Relaxed crystal structures

Li3Mg2Mo3O8 (I213), relaxed in r2SCAN+U:
{"group": "I2_13", "cell": {"a": 8.594}, "sites": [["Mo", "12b", 0.9962, 0, 0.25], ["Li", "12b", 0.5142, 0, 0.25], ["Mg", "8a", 0.2646, 0.2646, 0.2646], ["O", "8a", 1.0013, 1.0013, 1.0013], ["O", "12b", 0.2496, 0, 0.25], ["O", "12b", 0.7549, 0, 0.25]]}

Na2MoTcO6 (Fm-3m), relaxed in r2SCAN+U:
{"group": "Fm-3m", "cell": {"a": 7.712}, "sites": [["Na", "8c", 0.25, 0.25, 0.25], ["Tc", "4a", 0, 0, 0], ["Mo", "4b", 0.5, 0.5, 0.5], ["O", "24e", 0.2523, 0, 0]]}

NaLi3Mo2Tc2O12 (Pn-3), relaxed in r2SCAN+U:
{"group": "Pn-3", "origin": 2, "cell": {"a": 7.44}, "sites": [["Na", "2a", 0.25, 0.25, 0.25], ["Li", "6d", 0.25, 0.75, 0.75], ["Tc", "4b", 0, 0, 0], ["Mo", "4c", 0.5, 0.5, 0.5], ["O", "24h", 0.2541, 0.4414, 0.5487]]}

NaLi3Mo2Tc2O12 (Pn-3), relaxed in r2SCAN:
{"group": "Pn-3", "origin": 2, "cell": {"a": 7.44}, "sites": [["Na", "2a", 0.25, 0.25, 0.25], ["Li", "6d", 0.25, 0.75, 0.75], ["Tc", "4b", 0, 0, 0], ["Mo", "4c", 0.5, 0.5, 0.5], ["O", "24h", 0.254, 0.4417, 0.5485]]}

Li2MoTcO6 (R3), relaxed in r2SCAN+U:
{"group": "R3", "cell": {"a": 5.07, "c": 13.518}, "sites": [["Tc", "3a", 0, 0, 0.005], ["Mo", "3a", 0, 0, 0.5059], ["Li", "3a", 0, 0, 0.2933], ["Li", "3a", 0, 0, 0.7877], ["O", "9b", 0.0496, 0.3444, 0.0836], ["O", "9b", 0.6679, 0.9568, 0.5806]]}

NaBaWMoO6 (F-43m), relaxed in r2SCAN+U:
{"group": "F-43m", "cell": {"a": 8.039}, "sites": [["Na", "4c", 0.25, 0.25, 0.25], ["Ba", "4d", 0.75, 0.75, 0.75], ["Mo", "4a", 0, 0, 0], ["W", "4b", 0.5, 0.5, 0.5], ["O", "24f", 0.2609, 0, 0]]}

Na3Mg2Mo3O8 (I213), relaxed in r2SCAN+U:
{"group": "I2_13", "cell": {"a": 8.89}, "sites": [["Mo", "12b", 0.9993, 0, 0.25], ["Na", "12b", 0.5051, 0, 0.25], ["Mg", "8a", 0.2627, 0.2627, 0.2627], ["O", "8a", 0.0111, 0.0111, 0.0111], ["O", "12b", 0.2433, 0, 0.25], ["O", "12b", 0.765, 0, 0.25]]}
